Relaxed structures: amorphous SiO2/HfO2 with an oxide layer of 75% B and 25% Mg

Each slab has the added oxide between SiO2 below and HfO2 above. Learned potentials melted, quenched and relaxed it. DFT then relaxed only its middle, for up to 12 steps.

A slab (B6Hf24Mg2O107Si24), relaxed in r2SCAN:
163
Lattice="10.5 0 0 0 10.5 0 0 0 28" pbc="T T F"
O 6.786 10.088 5.003
O 1.712 0.873 5.131
O 9.535 0.22 5.208
O 4.285 0.281 5.196
O 4.627 8.132 5.262
O 4.343 5.45 5.51
O 7.779 2.079 5.562
O 3.583 2.873 5.555
O 2.183 6.984 5.578
Si 5.308 9.598 5.614
Si 8.001 0.454 5.741
Si 3.167 1.306 5.764
Si 0.483 0.132 5.943
O 9.868 6.897 5.887
Si 3.774 6.914 5.974
O 8.024 4.979 6.154
O 0.832 9.074 6.216
Si 4.42 4.039 6.338
Si 0.841 7.464 6.365
Si 7.532 3.424 6.486
O 5.934 3.531 6.544
Si 8.569 6.41 6.777
O 7.524 7.674 7.018
O 5.565 9.463 7.21
O 7.997 10.326 7.27
O 0.487 0.898 7.39
O 3.092 1.121 7.369
O 3.866 6.94 7.618
O 8.294 2.97 7.837
Si 7.041 9.083 7.772
O 3.903 4.361 7.852
O 1.005 6.893 7.889
Si 1.804 0.98 8.334
O 9.058 6.115 8.287
Si 3.947 5.738 8.725
O 5.542 5.903 9.028
O 2.159 10 9.028
Si 10.392 6.629 9.06
Si 7.743 3.135 9.352
O 6.978 8.99 9.357
O 1.735 2.04 9.548
O 7.534 4.606 9.905
O 10.228 8.028 9.879
O 7.365 1.871 10.117
O 0.204 5.431 10.12
O 3.166 5.581 10.111
O 4.457 8.783 10.252
Si 6.307 5.613 10.401
Si 3.014 9.575 10.368
Si 6.061 8.632 10.658
O 6.55 7.079 11.048
O 3.318 0.525 11.056
Si 2.404 1.884 11.066
O 1.99 8.579 11.192
O 3.267 3.221 11.348
O 5.379 4.698 11.34
Si 3.751 4.74 11.427
Si 0.37 8.337 11.365
Si 10.454 5.393 11.738
Mg 7.043 1.054 11.866
O 6.47 9.565 11.896
O 9.12 4.54 12.132
O 1.278 1.699 12.177
O 10.469 6.964 12.175
O 10.267 9.601 12.156
O 1.12 4.603 12.501
O 8.863 1.791 12.594
O 3.402 5.644 12.697
O 5.65 1.805 12.915
Si 8.955 3.295 13.219
B 3.29 6.855 13.267
O 4.223 7.81 13.293
Hf 0.064 0.633 13.357
B 1.134 3.834 13.656
Mg 5.889 8.772 13.682
O 10.415 3.215 14.026
O 2.151 7.228 14.02
O 7.63 3.575 14.081
O 4.423 10.279 14.11
O 7.363 5.888 14.202
Si 5.264 1.161 14.288
O 2.257 3.728 14.37
B 6.769 4.636 14.354
O 7.749 8.781 14.542
O 1.595 10.243 14.57
O 5.496 4.514 14.75
O 9.323 0.278 14.867
O 10.489 6.792 15.027
O 6.657 0.641 15.092
Hf 3.408 8.829 15.1
Hf 8.525 7.049 15.177
B 1.277 7.141 15.156
Si 7.949 10.208 15.368
O 4.684 1.995 15.553
Hf 3.783 3.925 15.664
O 5.237 8.348 15.668
B 1.715 0.303 15.842
O 0.882 1.317 16.162
O 1.915 7.657 16.239
O 2.692 10.208 16.628
B 1.015 2.526 16.843
O 3.35 5.455 16.761
O 7.754 2.64 16.906
O 2.349 2.932 16.944
O 7.822 6.994 16.953
O 7.752 9.938 16.95
Hf 6.179 1.625 17.309
O 0.02 3.249 17.337
Hf 6.011 8.432 17.594
O 4.949 3.097 17.859
O 5.22 10.304 17.937
O 0.308 6.132 18.035
Hf 2.245 6.554 18.138
O 4.244 7.92 18.175
Hf 8.893 2.912 18.511
O 9.867 8.521 18.552
Hf 9.048 6.674 18.691
Hf 3.31 9.844 18.68
O 9.933 1.177 18.81
Hf 3.226 3.089 18.76
Hf 8.85 10.109 18.778
O 8.166 4.798 19.024
O 2.567 1.226 19.137
O 7.29 1.35 19.085
O 2.341 4.802 19.208
O 7.302 8.321 19.168
O 2.05 8.385 19.163
O 3.467 3.048 20.819
O 8.718 3.045 20.815
O 3.467 6.547 20.817
O 8.716 6.543 20.815
O 3.467 10.046 20.817
O 8.716 10.043 20.816
O 0.938 3.045 21.014
O 6.189 3.044 21.012
O 0.939 6.546 21.012
O 6.188 6.544 21.011
O 0.939 10.046 21.013
O 6.188 10.044 21.011
Hf 2.051 1.296 21.301
Hf 7.301 1.294 21.297
Hf 2.051 4.797 21.301
Hf 7.302 4.794 21.298
Hf 2.053 8.296 21.3
Hf 7.301 8.295 21.298
Hf 4.716 3.044 22.403
Hf 9.964 3.044 22.401
Hf 4.715 6.543 22.401
Hf 9.964 6.543 22.401
Hf 4.715 10.043 22.402
Hf 9.965 10.043 22.402
O 0.609 1.294 22.825
O 3.417 1.297 22.776
O 5.86 1.294 22.824
O 8.667 1.297 22.773
O 0.608 4.794 22.823
O 3.417 4.801 22.777
O 5.86 4.793 22.823
O 8.667 4.796 22.774
O 0.609 8.295 22.825
O 3.418 8.297 22.776
O 5.861 8.293 22.821
O 8.667 8.295 22.773

A slab (B6Hf24Mg2O107Si24), relaxed in r2SCAN:
163
Lattice="10.5 0 0 0 10.5 0 0 0 28" pbc="T T F"
O 10.209 9.089 5.044
O 7.659 10.104 5.034
O 9.969 1.146 5.131
O 5.818 1.536 5.149
O 5.078 9.391 5.109
O 4.571 6.675 5.225
O 2.568 8.235 5.244
O 1.618 2.688 5.394
Si 6.171 0 5.61
O 4.926 4.071 5.595
O 2.42 5.132 5.635
Si 9.177 10.267 5.564
Si 4.148 8.184 5.698
O 7.561 3.459 5.783
Si 1.2 8.951 5.758
O 1.77 10.483 5.77
Si 0.911 1.338 5.9
Si 6.017 2.934 5.988
Si 4.015 5.354 6.013
Si 1.333 4.062 6.229
O 10.188 4.301 6.235
Si 8.727 3.839 6.873
O 0.701 8.116 7.062
O 6.209 0.022 7.24
O 9.097 10.41 7.204
O 4.386 8.223 7.321
O 0.667 1.459 7.5
O 5.759 2.565 7.559
O 4.184 5.686 7.622
O 8.077 5.046 7.734
O 8.884 2.545 7.846
O 1.819 3.884 7.75
Si 9.695 1.157 8.09
Si 5.887 1.155 8.35
Si 4.749 7.035 8.381
O 6.361 6.863 8.591
Si 0.97 7.788 8.597
O 1.401 6.233 8.804
Si 7.344 5.641 9.04
O 2.161 8.818 9.001
O 4.533 0.762 9.146
Si 1.723 4.676 9.13
O 7.027 1.305 9.503
O 9.851 0.732 9.615
O 10.281 8.115 9.651
O 6.388 4.638 9.897
O 4.105 7.412 9.853
O 0.555 3.966 10.008
O 3.099 4.447 9.952
O 8.563 5.991 10.054
Si 2.936 8.447 10.37
Si 4.24 0.681 10.743
Si 6.998 1.373 11.138
O 3.478 9.797 11.07
Si 9.843 0.675 11.223
O 3.445 2.026 11.154
Si 0.152 8.225 11.246
Si 3.348 3.641 11.337
O 1.76 7.827 11.354
Si 6.333 4.335 11.496
O 5.632 0.634 11.58
Si 0.47 3.583 11.596
Si 8.857 5.822 11.639
O 8.302 0.642 11.718
O 7.021 2.888 11.706
O 0.002 9.776 11.723
O 0.078 2.014 11.776
O 4.755 4.239 11.908
O 9.635 7.212 12.042
O 9.806 4.591 12.119
O 1.972 3.85 12.215
O 7.339 5.445 12.255
O 5.477 4.843 14.423
O 5.008 2.546 14.564
O 10.204 3.007 14.644
O 6.308 7.618 14.639
B 7.587 8.077 14.718
O 8.077 9.33 14.715
B 8.85 3.008 14.81
O 0.99 8.114 14.798
B 4.72 3.836 14.878
O 8.332 1.731 15.013
B 1.726 9.23 15.043
O 8.541 7.094 15.065
O 5.41 0.269 15.161
B 4.599 1.389 15.233
O 8.139 4.094 15.209
O 0.944 10.41 15.207
Hf 6.981 5.675 15.329
O 3.029 9.333 15.421
Mg 4.855 8.634 15.602
O 3.671 4.181 15.759
Hf 10.341 1.465 15.929
Hf 9.859 8.592 15.936
O 3.486 1.457 15.99
Hf 7.232 0.277 16.134
O 3.923 6.674 16.099
B 3.381 5.462 16.271
O 9.237 10.42 16.644
O 6.473 9.107 17.063
O 6.766 5.226 17.214
Hf 2.711 0.03 17.298
O 1.364 1.671 17.313
O 6.652 1.837 17.292
O 2.438 5.313 17.297
O 1.369 8.881 17.389
Mg 7.848 3.447 17.486
O 9.549 2.516 17.609
O 9.555 7.885 17.715
Hf 2.834 3.195 17.851
Hf 2.764 7.324 17.963
O 3.974 9.086 17.961
O 3.809 1.397 18.47
O 4.54 3.83 18.643
O 4.47 6.841 18.905
Hf 5.792 8.704 18.921
Hf 5.646 1.912 19.039
Hf 0.165 1.64 19.105
Hf 5.859 5.383 19.054
Hf 0.122 8.908 19.077
O 1.589 0.057 19.346
O 9.534 0.055 19.325
O 1.667 3.272 19.392
O 6.972 3.565 19.44
O 6.422 0.062 19.478
O 6.932 7.108 19.485
O 1.587 7.313 19.495
O 0.399 1.819 21.142
O 5.649 1.822 21.146
O 0.404 5.322 21.144
O 5.652 5.32 21.145
O 0.402 8.824 21.145
O 5.652 8.823 21.146
O 2.927 1.822 21.344
O 8.178 1.82 21.341
O 2.931 5.32 21.342
O 8.18 5.321 21.339
O 2.93 8.822 21.342
O 8.179 8.821 21.349
Hf 1.816 0.07 21.627
Hf 7.067 0.071 21.631
Hf 1.817 3.571 21.629
Hf 7.066 3.571 21.628
Hf 1.819 7.071 21.628
Hf 7.068 7.07 21.63
Hf 4.402 1.821 22.733
Hf 9.653 1.819 22.729
Hf 4.404 5.319 22.732
Hf 9.653 5.319 22.73
Hf 4.404 8.821 22.731
Hf 9.656 8.82 22.733
O 0.452 0.072 23.102
O 5.7 0.072 23.104
O 0.449 3.57 23.099
O 5.699 3.57 23.102
O 0.451 7.072 23.101
O 5.701 7.069 23.102
O 3.259 0.071 23.155
O 8.51 0.073 23.157
O 3.257 3.571 23.157
O 8.508 3.571 23.152
O 3.26 7.071 23.154
O 8.51 7.068 23.156

A slab (B6Hf24Mg2O107Si24), relaxed in r2SCAN:
163
Lattice="10.5 0 0 0 10.5 0 0 0 29" pbc="T T F"
O 7.376 3.233 5.177
O 6.539 0.26 5.585
Si 7.037 1.801 5.962
O 9.09 5.178 6.077
O 6.461 5.6 6.131
Si 7.638 4.477 6.218
O 8.537 1.467 6.49
O 10.352 9.984 6.546
O 4.227 7.091 6.591
O 6.605 8.215 6.649
O 5.668 2.308 6.702
O 0.634 2.072 6.77
O 10.481 7.232 6.805
Si 6.073 9.755 6.801
O 4.453 9.65 6.939
Si 5.798 6.813 6.96
Si 9.944 0.983 7.076
O 2.06 8.692 7.072
O 3.15 3.108 7.167
O 0.946 4.693 7.179
Si 10.15 5.696 7.202
Si 0.469 8.68 7.322
Si 3.575 8.362 7.409
Si 1.544 3.213 7.508
O 7.687 3.846 7.716
Si 4.573 2.698 7.828
O 6.627 10.364 8.217
O 5.784 6.479 8.567
O 9.738 0.863 8.677
O 5.279 3.87 8.742
O 9.519 5.755 8.696
O 4.537 1.378 8.784
O 0.088 8.867 8.904
O 3.736 7.984 8.998
O 1.504 2.949 9.096
Si 6.876 3.673 9.1
Si 5.978 0.838 9.349
Si 4.461 6.637 9.522
O 6.952 2.112 9.587
O 3.447 5.333 9.635
Si 10.308 10.288 9.714
O 7.638 4.523 10.188
O 1.124 0.549 10.296
Si 8.882 5.566 10.269
Si 1.772 2.038 10.431
O 5.875 -0.001 10.656
O 9.235 10.175 10.92
O 3.234 1.582 11.097
O 8.115 6.74 11.098
O 4.541 6.723 11.162
O 9.984 4.97 11.314
Si 3.435 5.497 11.297
O 1.24 3.08 11.526
O 1.873 5.834 11.616
Si 0.898 4.598 12.015
O 6.417 8.396 12.021
Si 6.101 9.922 12.109
Si 8.954 0.53 12.28
O 9.288 2.042 12.441
O 3.794 4.385 12.389
Si 3.431 0.865 12.528
Si 7.362 7.162 12.524
O 4.632 10.298 12.745
O 7.443 0.097 12.811
O 1.989 0.334 13.026
O 6.22 6.282 13.349
O 9.939 10.231 13.412
O 1.063 4.316 13.636
O 8.458 7.549 13.591
O 3.836 1.984 13.674
Mg 9.961 3.05 13.932
Si 0.85 0.151 14.128
B 5.062 2.093 14.336
Hf 3.31 4.144 14.327
Mg 8.683 9.17 14.451
O 5.402 3.377 14.573
Si 5.471 6.717 14.752
O 5.818 1.122 14.897
O 4.125 5.773 14.924
O 4.917 8.27 14.863
O 0.473 1.524 14.991
O 8.43 3.551 15.031
O 1.315 9.549 15.176
O 7.306 9.211 15.783
O 9.28 5.662 15.918
O 9.887 8.399 15.885
B 8.737 4.46 16.044
O 6.527 6.535 15.976
Hf 5.498 9.787 15.957
O 3.033 3.013 16.084
Hf 6.718 2.827 16.201
B 0.591 8.92 16.201
B 0.371 1.311 16.458
Hf 8.255 7.285 16.6
B 2.853 1.77 16.668
O 3.873 0.85 16.858
O 9.698 0.944 16.97
O 1.562 1.42 17.118
O 5.58 3.933 17.19
O 8.264 3.908 17.245
O 6.626 1.178 17.447
O 1.152 8.967 17.425
O 2.15 5.209 17.617
O 5.075 9.267 17.881
O 8.309 8.925 18.124
Hf 3.891 4.378 18.197
O 8.413 6.336 18.41
Hf 8.362 0.536 18.579
O 4.985 6.261 18.643
Hf 4.872 0.838 18.788
O 4.003 2.545 18.948
O 8.685 2.301 19.245
Hf 8.505 4.227 19.277
Hf 1.468 5.937 19.278
Hf 1.335 9.243 19.344
B 6.128 6.179 19.372
O 2.709 7.641 19.396
Hf 4.601 8.25 19.511
O 0.138 7.572 19.563
Hf 8.669 7.903 19.695
O 6.588 0.113 19.822
O 6.663 4.998 19.833
O 3.345 10.143 19.755
O 10.026 10.164 19.805
O 10.245 4.944 19.862
O 6.54 7.409 19.886
O 3.084 5.022 19.961
O 1.405 3.709 21.539
O 4.899 3.709 21.538
O 8.402 3.714 21.533
O 1.4 8.96 21.536
O 4.908 8.961 21.534
O 8.399 8.962 21.536
O 1.401 0.985 21.736
O 4.905 0.985 21.729
O 8.403 0.99 21.72
O 1.405 6.234 21.731
O 4.902 6.237 21.727
O 8.402 6.237 21.729
Hf 3.153 5.12 22.023
Hf 6.651 5.121 22.019
Hf 10.152 5.123 22.019
Hf 3.152 10.372 22.019
Hf 6.655 10.37 22.018
Hf 10.15 10.372 22.02
Hf 1.402 2.458 23.123
Hf 4.904 2.454 23.121
Hf 8.402 2.456 23.115
Hf 1.403 7.706 23.119
Hf 4.904 7.706 23.119
Hf 8.401 7.707 23.12
O 3.154 1.307 23.547
O 6.657 1.305 23.544
O 10.147 1.308 23.546
O 3.152 3.748 23.497
O 6.651 3.747 23.489
O 10.151 3.75 23.49
O 3.154 6.558 23.547
O 6.651 6.556 23.546
O 10.152 6.558 23.545
O 3.153 8.999 23.488
O 6.652 8.998 23.494
O 10.147 8.999 23.491

A slab (B6Hf24Mg2O107Si24), relaxed in r2SCAN:
163
Lattice="10.5 0 0 0 10.5 0 0 0 29" pbc="T T F"
O 6.931 1.698 5.462
O 6.355 4.455 5.692
O 7.755 9.486 5.686
O 8.863 3.273 5.811
O 6.727 7.056 5.961
O 9.401 7.14 6.049
Si 7.271 3.165 6.106
Si 6.895 0.259 6.264
O 0.881 2.665 6.299
Si 8.002 7.991 6.348
O 5.298 10.439 6.266
O 4.234 6.1 6.376
Si 5.842 5.8 6.507
O 1.516 6.285 6.515
O 3.029 1.208 6.884
Si 10.006 3.238 6.948
O 3.01 3.944 6.906
Si 2.876 5.554 7.1
Si 10.464 6.344 7.055
Si 2.219 2.569 7.218
O 10.113 4.796 7.394
Si 4.367 0.51 7.469
O 7.133 3.147 7.719
O 7.339 0.576 7.822
O 8.03 8.326 7.933
O 6.109 5.636 8.094
O 9.803 2.257 8.267
O 5.075 1.674 8.372
O 4.183 9.731 8.431
O 10.271 7.116 8.479
Si 6.678 1.872 8.589
O 2.779 5.827 8.7
O 1.797 2.549 8.798
Si 8.895 7.682 9.137
Si 0.36 2.799 9.495
Si 6.266 6.364 9.512
O 5.27 7.64 9.618
O 7.848 6.6 9.764
Si 4.627 9.11 9.838
O 0.734 4.369 9.902
Si 2.218 5.058 10.037
O 7.057 2.112 10.126
O 9.219 8.638 10.387
O 5.798 9.993 10.533
O 3.435 4.087 10.617
O 5.822 5.315 10.623
O 3.346 9.184 10.839
O 10.461 2.043 10.85
O 2.085 6.208 11.164
Si 4.768 4.482 11.473
Si 6.955 2.33 11.737
Si 8.938 8.544 11.987
O 5.656 3.272 12.068
Si 6.174 9.986 12.118
O 8.399 2.829 12.264
O 7.401 8.951 12.343
Si 9.991 2.487 12.366
O 6.678 0.95 12.509
Si 3.266 9.292 12.47
Si 2.739 6.299 12.629
O 9.255 7.07 12.609
O 10.043 9.497 12.628
O 4.223 5.507 12.665
O 0.288 3.812 12.783
O 4.803 9.636 12.941
O 2.919 7.826 13.005
O 2.077 10.253 13.026
O 10.452 1.345 13.417
Si 0.525 10.331 13.589
O 1.925 5.576 13.769
B 9.318 6.755 13.938
Si 0.652 4.647 14.121
O 9.959 5.688 14.416
Mg 4.868 5.7 14.651
O 6.362 6.909 14.811
O 8.605 7.51 14.882
O 0.358 9.763 15.112
O 1.066 3.774 15.371
B 7.515 6.587 15.41
O 3.83 7.189 15.413
O 8.701 3.231 15.474
O 5.716 0.64 15.626
O 8.196 0.848 15.596
O 4.653 4.142 15.6
Mg 5.418 8.294 15.937
B 8.855 2.049 16.015
B 6.883 1.127 16.104
O 3.648 10.213 16.137
B 4.478 0.768 16.334
O 7.783 5.617 16.265
Hf 9.059 9.132 16.364
B 3.046 6.96 16.467
O 7.13 9.179 16.81
O 1.628 1.418 17.031
Hf 1.736 9.947 16.986
O 6.92 2.004 17.14
O 4.237 1.815 17.202
Hf 0.808 3.279 17.244
O 2.919 5.773 17.153
O 2.448 7.969 17.215
O 9.481 2.125 17.298
Hf 4.232 3.989 17.423
O 9.585 7.603 17.37
Hf 8.087 4.026 17.472
O 5.814 7.228 17.675
O 10.144 10.137 17.727
O 10.088 4.758 17.942
O 6.134 4.117 18.154
O 2.433 3.523 18.258
O 5.164 10.482 18.747
Hf 6.398 8.968 18.751
O 2.283 10.126 18.819
Hf 2.713 1.534 19.003
Hf 9.613 6.526 18.996
Hf 2.901 6.854 19.049
Hf 9.48 1.018 19.135
Hf 6.189 1.627 19.058
O 8.007 5.273 19.123
O 7.728 0.018 19.188
O 4.202 5.309 19.231
Hf 6.096 5.973 19.193
O 0.756 2.133 19.498
O 8.076 2.536 19.509
O 4.453 2.491 19.649
O 0.961 7.273 19.561
O 7.831 7.732 19.611
O 4.539 7.901 19.646
O 2.689 1.268 21.232
O 6.191 1.269 21.232
O 9.687 1.263 21.229
O 2.683 6.517 21.23
O 6.189 6.52 21.227
O 9.692 6.513 21.228
O 2.689 3.794 21.421
O 6.188 3.795 21.418
O 9.688 3.789 21.424
O 2.689 9.044 21.421
O 6.188 9.046 21.419
O 9.69 9.04 21.421
Hf 0.939 2.675 21.713
Hf 4.439 2.678 21.713
Hf 7.938 2.676 21.714
Hf 0.938 7.924 21.714
Hf 4.437 7.929 21.711
Hf 7.938 7.927 21.709
Hf 2.689 0.011 22.814
Hf 6.19 0.012 22.812
Hf 9.689 0.009 22.812
Hf 2.688 5.261 22.812
Hf 6.189 5.262 22.809
Hf 9.689 5.261 22.812
O 0.936 1.301 23.184
O 4.439 1.303 23.184
O 7.939 1.303 23.188
O 0.94 4.11 23.239
O 4.439 4.112 23.238
O 7.936 4.113 23.239
O 0.936 6.551 23.189
O 4.437 6.553 23.18
O 7.938 6.554 23.18
O 0.939 9.36 23.24
O 4.44 9.361 23.24
O 7.938 9.361 23.236

A slab (B6Hf24Mg2O107Si24), relaxed in r2SCAN:
163
Lattice="10.5 0 0 0 10.5 0 0 0 29" pbc="T T F"
O 0.493 5.216 5.384
O 2.573 7.153 5.572
O 10.473 7.84 5.827
O 10.097 2.412 5.987
Si 1.056 6.641 6.01
O 5.292 7.533 6.092
O 3.752 9.564 6.124
O 7.954 8.522 6.237
Si 0.107 3.94 6.376
Si 3.743 7.962 6.424
O 7.368 5.939 6.452
O 5.491 1.182 6.59
Si 6.806 7.455 6.707
O 10.063 10.273 6.714
Si 9.496 8.738 6.779
O 2.925 1.389 6.863
Si 4.159 0.345 7.016
O 8.011 1.134 7.124
Si 9.605 1.288 7.096
O 1.523 3.655 7.08
O 6.892 3.44 7.244
O 9.396 4.462 7.314
Si 6.64 1.864 7.521
Si 7.82 4.749 7.477
O 1.114 6.364 7.602
Si 2.595 2.684 7.753
O 3.295 7.754 7.988
O 3.906 3.559 8.073
O 6.683 7.696 8.319
O 9.544 8.254 8.34
O 5.128 5.672 8.541
O 10.08 1.79 8.59
O 4.412 10.347 8.552
Si 2.109 6.927 8.733
O 7.615 5.301 8.996
O 6.284 1.548 9.087
O 2.072 2.208 9.19
Si 4.027 4.717 9.194
Si 6.416 6.373 9.204
O 2.701 5.61 9.445
Si 0.005 8.709 9.615
Si 0.693 1.391 9.68
O 0.555 10.245 9.688
Si 5.32 0.471 9.775
O 1.382 7.875 9.758
O 4.185 3.961 10.619
O 4.319 1.281 10.723
O 6.069 6.968 10.675
O 6.309 10.061 10.688
O 9.693 8.12 10.849
O 0.272 1.915 11.139
Si 4.249 2.638 11.576
O 3.727 6.789 11.721
O 8.494 0.786 11.781
Si 7.303 10.19 11.999
Si 5.342 7.098 12.135
Si 9.002 7.613 12.186
Si 9.598 1.897 12.271
O 8.622 6.032 12.292
B 2.698 6.348 12.327
O 7.771 8.647 12.284
O 9.058 3.432 12.421
O 5.493 2.972 12.526
O 2.998 2.362 12.621
O 1.645 5.977 12.864
O 5.911 5.927 12.996
O 5.12 8.46 12.995
O 3.889 0.229 13.284
O 6.473 0.156 13.295
Si 8.749 4.748 13.315
O 10.087 7.785 13.415
B 3.01 1.256 13.461
O 10.2 1.476 13.693
Si 5.152 9.881 13.831
Hf 5.443 4.238 14.009
O 7.449 4.374 14.279
O 2.142 1.141 14.491
O 9.691 5.157 14.583
O 3.913 5.444 14.588
Mg 0.792 6.299 14.589
B 9.636 8.241 14.643
O 8.671 9.157 14.755
Si 0.644 1.417 15.013
O 5.162 9.768 15.442
O 5.031 2.944 15.496
O 10.257 7.713 15.748
O 0.748 2.86 15.803
O 0.09 0.299 16.005
Hf 8.062 4.883 16.246
O 8.901 2.937 16.252
O 1.893 6.351 16.316
Hf 3.938 6.138 16.359
B 10.184 3.374 16.468
O 6.224 5.864 16.454
Hf 9.063 9.665 16.631
O 7.572 0.419 16.835
Hf 4.174 2.499 17.187
O 7.41 8.501 17.248
O 10.3 4.456 17.348
Hf 5.887 9.872 17.318
O 2.614 1.343 17.386
O 4.656 7.799 17.358
O 3.882 4.525 17.547
O 8.773 6.307 17.553
Mg 7.556 2.157 17.678
Hf 0.398 6.625 17.7
O 5.578 1.374 17.963
O 7.387 4.123 17.98
O 10.281 8.623 18.14
Hf 6.766 6.901 18.268
O 9.689 0.313 18.711
O 2.542 6.55 18.927
B 0.027 9.718 18.902
O 3.564 9.905 18.982
Hf 2.483 1.02 19.299
O 8.793 2.458 19.282
Hf 8.948 4.696 19.287
Hf 3.966 8.05 19.27
O 5.917 8.792 19.286
B 9.833 1.587 19.381
O 3.478 2.799 19.391
Hf 3.499 4.84 19.479
O 0.614 2.109 19.629
O 0.16 5.866 19.552
O 5.099 6.076 19.552
O 1.073 9.811 19.726
O 7.712 6.095 19.845
O 4.445 0.847 21.323
O 9.695 0.844 21.319
O 9.696 4.345 21.315
O 4.445 4.351 21.325
O 4.444 7.847 21.326
O 9.694 7.844 21.316
O 1.725 0.843 21.522
O 6.974 0.843 21.509
O 1.726 4.342 21.519
O 6.975 4.343 21.51
O 1.725 7.845 21.521
O 6.971 7.841 21.517
Hf 0.612 2.593 21.804
Hf 5.86 2.593 21.8
Hf 0.612 6.093 21.801
Hf 5.857 6.091 21.808
Hf 0.611 9.593 21.804
Hf 5.86 9.593 21.803
Hf 3.199 0.843 22.91
Hf 8.445 0.841 22.901
Hf 3.197 4.343 22.912
Hf 8.448 4.341 22.9
Hf 3.197 7.843 22.912
Hf 8.448 7.84 22.902
O 2.052 2.594 23.336
O 4.495 2.597 23.277
O 7.301 2.591 23.324
O 9.743 2.596 23.275
O 2.051 6.094 23.331
O 4.494 6.094 23.287
O 7.302 6.089 23.33
O 9.743 6.091 23.272
O 2.053 9.594 23.335
O 4.496 9.596 23.281
O 7.303 9.594 23.325
O 9.744 9.59 23.275

A slab (B6Hf24Mg2O107Si24), relaxed in r2SCAN:
163
Lattice="10.5 0 0 0 10.5 0 0 0 28" pbc="T T F"
O 1.396 0.926 5.011
O 4.021 1.155 5.053
O 2.792 8.955 5.058
O 6.609 2.054 5.207
O 0.823 3.657 5.317
Si 2.76 0.124 5.472
O 9.337 1.757 5.459
O 4.261 6.503 5.508
O 4.731 3.863 5.582
Si 0.438 2.083 5.701
Si 5.057 2.26 5.739
O 1.676 6.366 5.906
Si 2.963 7.455 5.889
O 9.622 5.495 6.118
Si 7.914 2.068 6.212
Si 0.707 5.04 6.255
Si 5.08 5.308 6.306
O 6.716 5.609 6.319
O 8.079 3.522 6.916
Si 8.201 5.135 6.888
O 2.84 0.066 7.091
O 0.707 1.94 7.283
O 7.493 1.018 7.402
O 5.08 1.998 7.352
O 3.342 8.028 7.366
O 5.368 9.921 7.665
O 1.086 4.467 7.767
O 4.499 5.243 7.836
Si 3.788 9.513 7.859
Si 6.01 0.874 8.081
O 8.447 5.785 8.345
Si 0.792 3.009 8.486
O 9.79 3.046 9.134
Si 4.728 5.657 9.43
O 3.296 9.48 9.399
O 5.993 1.194 9.642
O 1.772 2.47 9.656
O 6.295 5.84 9.789
Si 7.896 5.889 9.858
O 1.579 7.263 9.891
O 4.157 7.099 9.978
Si 2.924 8.133 10.214
O 0.411 4.985 10.268
O 4.128 4.516 10.41
Si 9.789 3.848 10.535
O 8.343 7.293 10.57
O 8.386 4.609 10.766
Si 1.089 6.206 11.041
Si 6.216 0.699 11.16
Si 1.487 2.243 11.252
O 6.029 9.655 11.335
O 10.328 9.171 11.37
O 10.486 2.838 11.616
O 1.51 0.695 11.693
O 7.664 1.324 11.652
O 2.544 8.742 11.692
Si 9.35 7.903 11.802
Si 3.415 4.489 11.889
O 2.352 5.715 11.899
O 2.616 3.076 12.043
O 10.469 6.755 12.055
Mg 6.601 8.084 12.132
Si 1.226 9.645 12.053
O 5.141 1.49 12.176
O 8.331 8.196 12.957
O 4.38 4.705 13.148
Si 8.165 1.548 13.166
O 8.573 3.094 13.511
O 9.418 0.647 13.561
O 1.123 9.525 13.686
Si 5.333 1.341 13.752
O 5.705 7.567 13.804
O 6.873 1.235 14.157
O 4.399 0.136 14.474
B 9.38 3.417 14.544
O 1.127 7.222 14.627
O 2.015 1.526 14.694
O 4.488 2.472 14.704
B 6.668 7.599 14.754
Hf 0.294 0.609 14.928
O 9.721 4.666 14.912
B 1.161 8.572 14.937
Hf 4.247 4.715 15.14
O 2.269 5.157 15.052
O 7.461 6.578 15.18
Mg 4.456 8.48 15.193
Si 3.463 1.278 15.279
B 1.392 6.113 15.367
O 9.851 2.476 15.515
O 6.261 4.55 15.537
O 6.593 8.719 15.565
O 10.44 9.139 15.63
O 2.389 8.931 15.652
B 7.246 5.394 15.767
O 4.426 6.496 16.19
O 0.735 5.982 16.685
O 3.569 1.131 16.869
Hf 10.012 4.229 16.864
O 8.09 5.137 16.917
O 0.801 0.506 17.083
O 8.025 0.167 17.157
O 4.568 9.304 17.15
O 3.795 4.14 17.273
Hf 6.527 9.148 17.5
Hf 9.727 9.49 17.48
O 1.347 3.505 17.572
Hf 2.643 9.336 17.606
O 8.408 8.09 17.991
B 2.672 3.843 18.134
Hf 4.465 6.071 18.14
O 6.202 2.469 18.324
O 9.525 2.673 18.289
O 6.066 7.379 18.281
O 0.751 8.468 18.262
O 2.987 7.489 18.411
Hf 4.516 1.542 18.641
Hf 7.891 1.508 18.642
Hf 7.769 6.252 18.614
Hf 1.105 6.57 18.614
Hf 0.932 1.725 18.665
O 9.783 5.48 18.939
O 2.869 2.701 19.027
O 2.591 5.102 19.014
O 6.144 0.034 19.077
O 2.666 0.16 19.126
O 6.156 5.13 19.117
O 9.733 0.21 19.156
O 0.936 1.234 20.736
O 4.446 1.234 20.738
O 7.936 1.235 20.739
O 0.941 6.485 20.736
O 4.444 6.483 20.737
O 7.938 6.485 20.737
O 0.941 3.954 20.925
O 4.443 3.953 20.927
O 7.945 3.955 20.929
O 0.936 9.206 20.939
O 4.44 9.205 20.936
O 7.934 9.204 20.938
Hf 2.692 5.068 21.214
Hf 6.193 5.071 21.214
Hf 9.692 5.069 21.215
Hf 2.688 10.316 21.22
Hf 6.188 10.321 21.225
Hf 9.685 10.318 21.222
Hf 0.939 2.482 22.319
Hf 4.44 2.482 22.321
Hf 7.94 2.483 22.323
Hf 0.937 7.728 22.325
Hf 4.439 7.729 22.325
Hf 7.935 7.729 22.326
O 2.688 1.183 22.692
O 6.189 1.186 22.702
O 9.686 1.183 22.695
O 2.689 3.624 22.739
O 6.191 3.629 22.74
O 9.693 3.627 22.745
O 2.688 6.429 22.692
O 6.189 6.431 22.696
O 9.689 6.431 22.694
O 2.688 8.872 22.748
O 9.684 8.873 22.75
O 6.186 8.876 22.754
